Relaxed surfaces of LaMg2H7 (P41212)

Miller indices refer to the conventional cell with roughly a = 6.3 Å, c = 9.5 Å. A slab's termination, or an adsorbate's site, needn't be the most stable one. Unless it was free, the lattice is the bulk crystal's, which may come from another functional.

A (100) slab (56 H, 8 La and 16 Mg atoms), relaxed in r2SCAN:
80
Lattice="6.3339 0 0 0 9.5421 0 0 0 28.7352" pbc="T T F"
H 5.944 0.86 8.222
H 0.041 7.766 8.248
H 3.005 7.715 8.317
H 3.486 0.584 8.528
Mg 4.735 8.706 8.496
H 4.535 5.003 8.902
H 2.199 2.399 9.265
H 1.509 4.991 9.356
Mg 3.057 6.193 9.543
La 1.45 9.499 9.533
Mg 6.197 6.009 9.639
La 4.568 2.305 9.754
H 4.732 7.235 9.836
H 5.249 0.014 10.179
H 1.353 7.21 10.275
H 0.404 1.676 10.713
H 5.919 4.079 10.667
Mg 1.492 3.413 10.824
H 2.982 1.251 10.992
H 3.355 3.643 11.231
H 2.936 8.437 11.182
H 3.347 6.045 11.427
Mg 4.787 8.118 11.515
H 0.455 8.893 11.649
H 5.972 6.498 11.672
H 5.012 2.292 12.121
H 1.058 4.731 12.359
Mg 0.134 1.02 12.693
H 1.52 2.397 12.744
La 1.707 7.164 12.694
H 4.702 0 12.827
Mg 3.265 1.368 12.876
La 4.884 4.769 12.864
H 4.242 7.186 13.206
H 1.866 0.068 13.411
H 3.583 3.053 13.887
H 2.779 5.437 13.898
Mg 1.639 3.822 14.109
H 0.224 5.855 14.164
H 0.214 8.303 14.293
H 6.12 3.532 14.442
H 6.11 1.084 14.572
Mg 4.695 8.593 14.627
H 3.555 0.666 14.837
H 2.751 7.824 14.848
H 4.468 4.839 15.324
H 2.092 2.415 15.529
H 1.632 4.771 15.908
Mg 3.069 6.14 15.86
La 1.45 9.54 15.871
La 4.627 2.393 16.042
Mg 6.2 5.791 16.042
H 4.814 7.168 15.991
H 5.276 9.502 16.377
H 1.322 7.063 16.614
H 0.362 1.727 17.064
H 5.879 4.122 17.086
Mg 1.547 3.347 17.221
H 2.987 1.274 17.308
H 2.979 8.414 17.504
H 3.398 3.666 17.554
H 3.351 6.022 17.743
Mg 4.842 8.184 17.912
H 5.93 6.447 18.023
H 0.415 8.85 18.068
H 4.981 2.439 18.46
H 1.085 4.785 18.556
H 1.602 2.464 18.9
La 1.766 7.076 18.982
Mg 0.137 1.238 19.096
Mg 3.277 1.422 19.193
La 4.884 4.728 19.203
H 4.825 0.22 19.379
H 4.135 7.17 19.47
H 1.799 0.232 19.834
Mg 1.599 3.935 20.239
H 2.848 5.355 20.207
H 3.329 2.944 20.419
H 6.293 2.995 20.488
H 0.39 5.631 20.513

A (102) slab (84 H, 12 La and 24 Mg atoms), relaxed in r2SCAN:
120
Lattice="6.3339 0 0 0 15.8596 0 0 0 26.7967" pbc="T T F"
H 3.546 13.157 7.867
Mg 3.081 2.627 8.356
H 2.967 4.524 8.41
H 6.165 12.76 8.431
H 0.953 15.023 8.353
H 3.269 0.73 8.461
H 4.88 2.956 8.523
H 0.156 5.05 8.503
H 4.709 7.048 8.502
H 0.223 9.565 8.62
H 2.221 11.393 8.633
H 2.949 9.258 8.689
La 4.513 10.896 8.822
Mg 1.705 13.245 8.793
H 1.317 2.497 8.924
La 4.939 14.802 8.902
Mg 4.744 5.086 8.987
H 1.697 6.732 9.075
Mg 0.049 7.733 9.359
H 5.995 0.848 9.576
Mg 3.249 7.743 9.708
H 2.797 14.388 9.981
Mg 1.496 10.372 10.101
H 4.966 8.91 10.192
H 4.493 12.86 10.225
H 3.129 2.545 10.314
Mg 5.046 2.246 10.414
La 1.416 4.666 10.363
H 3.527 5.856 10.39
H 0.236 14.399 10.408
La 1.741 0.585 10.467
H 6.04 6.258 10.568
H 1.449 8.493 10.572
H 5.879 11.054 10.637
H 1.594 12.367 10.642
H 5.28 4.173 10.707
H 3.378 10.466 10.677
H 4.191 0.176 10.774
H 0.53 2.494 11.202
Mg 6.23 12.863 11.475
Mg 3.006 13.306 11.679
H 3.534 7.949 11.759
H 1.033 10.183 12.171
H 0.217 0.112 12.34
H 2.106 6.239 12.288
H 2.755 15.183 12.344
H 4.72 1.953 12.371
H 2.949 4.099 12.358
H 4.798 13.858 12.407
H 0.416 4.584 12.543
La 4.6 5.812 12.5
H 6.11 7.756 12.538
Mg 1.628 8.204 12.493
La 4.857 9.768 12.516
H 3.402 11.751 12.675
H 1.268 13.373 12.792
Mg 4.68 15.829 12.758
H 1.928 1.535 12.853
H 5.91 11.808 13.127
Mg 0.193 2.607 13.173
Mg 3.36 2.722 13.623
H 2.743 9.38 13.669
H 5.095 3.794 13.943
Mg 1.513 5.36 14.039
H 4.435 7.816 14.005
H 0.235 9.437 14.121
H 3.583 0.745 14.254
La 1.69 11.42 14.281
Mg 4.795 12.985 14.304
H 2.943 13.432 14.259
La 1.433 15.376 14.297
H 6.115 1.23 14.438
H 1.553 3.375 14.426
H 1.631 7.331 14.39
H 3.384 5.217 14.457
H 5.922 6.005 14.453
H 5.273 14.949 14.509
H 4.2 11.005 14.625
H 0.367 13.24 15.037
Mg 6.173 7.882 15.117
Mg 3.063 8.325 15.322
H 3.697 2.834 15.594
H 1.024 5.153 16.023
H 2.113 1.156 16.089
H 0.211 10.722 16.119
H 4.761 8.822 16.155
H 2.712 10.135 16.16
H 4.616 12.695 16.225
H 2.874 14.93 16.229
La 4.907 4.744 16.33
La 4.583 0.663 16.433
Mg 1.879 3.083 16.383
H 3.403 6.79 16.389
H 0.36 15.332 16.406
H 6.296 2.784 16.483
H 1.326 8.328 16.572
H 1.799 12.278 16.605
Mg 4.663 10.816 16.695
H 5.964 6.8 16.816
Mg 0.082 13.445 17.088
H 2.828 4.481 17.221
Mg 3.216 13.455 17.437
H 4.864 14.456 17.721
Mg 1.577 0.242 17.81
H 4.484 2.831 17.873
La 1.772 6.386 17.895
Mg 4.872 7.943 18.003
La 1.346 10.292 17.975
H 6.116 11.93 18.107
H 5.388 9.795 18.164
H 3.39 11.623 18.177
H 3.323 0.278 18.294
H 1.713 2.372 18.274
H 0.102 4.598 18.335
H 1.542 14.14 18.295
H 6.134 0.805 18.386
Mg 6.248 2.702 18.44
H 4.12 6.165 18.444
H 2.998 8.429 18.366
H 0.379 8.031 18.93

A (001) slab (56 H, 8 La and 16 Mg atoms), relaxed in r2SCAN:
80
Lattice="6.3339 0 0 0 6.3339 0 0 0 35.7181" pbc="T T F"
H 6.295 2.402 7.929
H 3.247 2.938 8.006
Mg 1.558 2.87 8.704
H 1.574 4.72 9.407
H 2.244 1.193 9.538
La 4.623 1.882 9.518
H 4.817 4.34 9.594
H 0.337 2.813 10.317
H 6.167 0.252 10.563
H 2.948 2.985 10.616
Mg 3.196 4.859 10.553
Mg 0.107 4.72 10.805
H 3.631 0.382 11.132
H 1.839 5.314 11.832
La 1.464 1.459 11.872
H 5.266 1.916 11.923
H 4.694 4.725 11.923
H 0.414 3.587 12.598
Mg 4.676 0.16 12.871
H 0.204 6.173 13.023
H 2.97 2.996 13.097
Mg 4.848 3.344 13.312
H 2.767 0.422 13.56
H 4.229 5.1 14.248
H 4.818 1.558 14.268
La 1.71 4.628 14.276
H 1.279 2.15 14.355
H 5.936 3.606 14.983
Mg 3.023 1.526 15.243
H 3.376 3.391 15.424
H 0.21 6.157 15.508
Mg 6.193 1.688 15.706
H 2.76 5.943 15.962
H 4.434 1.07 16.598
H 1.646 1.662 16.676
H 1.051 4.449 16.713
La 4.884 4.911 16.661
H 5.919 2.789 17.368
Mg 1.661 6.21 17.626
H 6.131 0.231 17.82
H 3.37 3.398 17.898
Mg 1.506 3.043 18.092
H 3.582 5.956 18.35
H 2.116 1.282 19.005
H 1.521 4.829 19.042
La 4.617 1.744 19.057
H 5.067 4.237 19.12
H 0.407 2.776 19.756
Mg 3.308 4.855 20.012
H 2.957 2.99 20.21
H 6.125 0.224 20.294
Mg 0.144 4.693 20.475
H 3.565 0.439 20.735
La 1.457 1.461 21.442
H 1.888 5.317 21.364
H 5.272 1.933 21.47
H 4.683 4.724 21.45
H 0.4 3.589 22.158
Mg 4.653 0.177 22.406
H 0.197 6.163 22.622
H 2.963 3.006 22.695
Mg 4.825 3.327 22.847
H 2.753 0.42 23.12
H 4.807 1.558 23.795
La 1.703 4.626 23.846
H 4.235 5.083 23.795
H 1.328 2.147 23.886
H 5.87 3.549 24.586
Mg 3.06 1.553 24.913
H 0.219 6.152 25.102
Mg 6.305 1.692 25.165
H 3.334 3.419 25.155
H 2.83 5.98 25.401
H 4.683 1.173 26.124
H 0.923 4.36 26.18
La 4.878 5.049 26.2
H 1.593 1.553 26.311
Mg 1.609 6.036 27.014
H 6.254 6.105 27.712
H 3.206 5.569 27.789

A (103) slab (112 H, 16 La and 32 Mg atoms), relaxed in r2SCAN with the first 60 atoms held:
160
Lattice="6.3339 0 0 0 21.2631 0 0 0 27.1673" pbc="T T F"
H 3.585 0.364 11.538
La 1.72 9.031 11.746
H 0.402 18.187 11.708
H 2.119 19.854 11.713
Mg 0.146 16.141 11.919
La 4.614 19.419 11.868
Mg 6.188 5.369 11.99
H 4.215 8.646 12.002
Mg 4.829 10.625 12.02
H 2.967 11.032 12.03
H 6.134 0.055 12.295
Mg 1.662 0.462 12.305
H 1.048 2.441 12.323
Mg 3.021 5.718 12.335
Mg 3.313 16.209 12.405
La 1.447 12.931 12.457
La 4.887 2.056 12.579
H 5.286 12.496 12.612
H 3.569 14.163 12.617
H 0.418 10.723 12.787
H 6.12 14.563 12.926
H 5.073 17.163 12.938
H 3.381 3.968 12.999
H 4.811 6.133 13.201
H 2.749 7.446 13.32
H 1.523 16.656 13.256
Mg 1.505 18.687 13.311
H 1.261 5.575 13.418
H 5.932 3.977 13.505
H 0.2 8.238 13.524
H 3.367 18.451 13.643
H 2.765 1.449 13.662
H 4.428 21.115 13.749
H 5.916 19.243 13.847
Mg 4.672 8.003 13.857
H 4.69 10.033 13.912
H 1.644 20.557 13.966
H 0.214 1.458 14.168
H 1.906 9.526 14.23
H 2.953 12.127 14.241
H 3.585 15.967 14.38
La 1.72 3.37 14.588
H 0.402 12.527 14.551
H 2.119 14.194 14.555
La 4.614 13.758 14.711
H 4.215 2.985 14.845
Mg 0.146 10.481 14.762
Mg 6.188 20.971 14.833
Mg 4.829 4.964 14.863
H 2.967 5.371 14.872
H 6.134 15.658 15.137
Mg 1.662 16.065 15.147
Mg 3.021 0.058 15.177
Mg 3.313 10.548 15.248
H 1.048 18.044 15.165
La 1.447 7.271 15.299
La 4.887 17.659 15.421
H 5.286 6.835 15.455
H 3.569 8.503 15.459
H 0.418 5.062 15.63
H 0.106 18.943 7.75
H 3.728 11.74 8.023
H 5.734 15.908 8.011
H 3.517 18.272 8.041
H 4.822 0.131 8.098
H 5.576 9.662 8.408
H 0.947 12.198 8.37
Mg 4.842 19.52 8.401
H 3.049 2.243 8.602
H 3.586 6.226 8.584
H 1.717 20.93 8.551
H 0.285 2.602 8.731
Mg 5.504 11.487 8.694
H 2.597 16.312 8.924
H 5.275 13.61 9.013
La 1.028 14.562 9.01
Mg 0.129 0.699 9.112
La 4.541 3.889 9.126
H 2.268 4.361 9.06
H 6.211 5.784 9.095
Mg 4.446 16.657 9.097
Mg 3.283 0.64 9.473
Mg 1.767 6.194 9.499
H 1.037 8.014 9.487
Mg 2.641 11.371 9.464
La 1.476 18.623 9.58
La 4.99 7.849 9.779
H 3.546 19.965 9.826
H 3.184 9.573 9.932
H 5.282 18.172 9.894
H 6.092 20.219 9.967
H 5.02 1.585 10.141
H 0.491 16.484 10.065
Mg 1.511 3.131 10.344
H 2.745 13.213 10.288
H 1.523 1.134 10.421
H 4.66 11.674 10.374
H 1.212 11.192 10.703
H 3.392 2.995 10.833
H 0.168 13.761 10.824
H 4.636 15.578 10.823
H 5.906 3.655 10.944
H 4.464 5.468 10.871
H 2.824 7.106 10.91
H 5.973 9.538 10.918
Mg 4.617 13.555 10.929
H 1.581 4.999 11.157
H 3.071 17.685 11.208
H 0.152 7.109 11.338
H 1.825 15.112 11.314
H 3.319 19.58 15.829
H 4.992 11.577 15.854
H 4.748 0.428 16.011
H 6.238 9.004 15.959
H 2.739 1.772 16.223
Mg 1.45 13.135 16.238
H 2.806 17.152 16.249
H 0.225 2.432 16.334
H 1.469 11.111 16.344
H 3.335 12.928 16.343
H 5.991 19.583 16.257
H 1.297 21.222 16.296
H 4.379 15.498 16.464
H 4.69 4.292 16.746
Mg 4.678 2.296 16.823
H 1.493 15.016 16.793
H 5.912 13.477 16.88
H 1.853 3.841 17.026
H 3.658 10.205 17.102
H 2.925 6.47 17.201
H 0.017 17.117 17.235
H 0.379 6.724 17.342
H 2.115 8.518 17.274
La 1.823 18.84 17.389
La 4.643 8.066 17.587
Mg 0.116 4.786 17.694
Mg 5.808 15.319 17.703
H 4.204 18.675 17.68
Mg 4.934 20.495 17.668
La 1.374 1.538 18.041
H 5.435 1.066 18.107
Mg 3.296 4.727 18.055
Mg 1.279 10.032 18.07
H 3.044 20.905 18.072
H 5.764 10.378 18.243
La 4.195 12.127 18.157
H 2.108 13.08 18.154
H 3.452 2.824 18.436
Mg 2.337 15.202 18.474
H 6.216 3.184 18.566
H 4.884 5.76 18.616
H 0.419 20.464 18.584
Mg 1.675 7.169 18.767
H 4.114 14.492 18.797
H 2.409 17.028 18.76
H 1.655 5.295 19.069
H 0.351 8.418 19.126
H 0.561 14.95 19.145
H 2.567 10.782 19.156
H 3.273 7.746 19.417
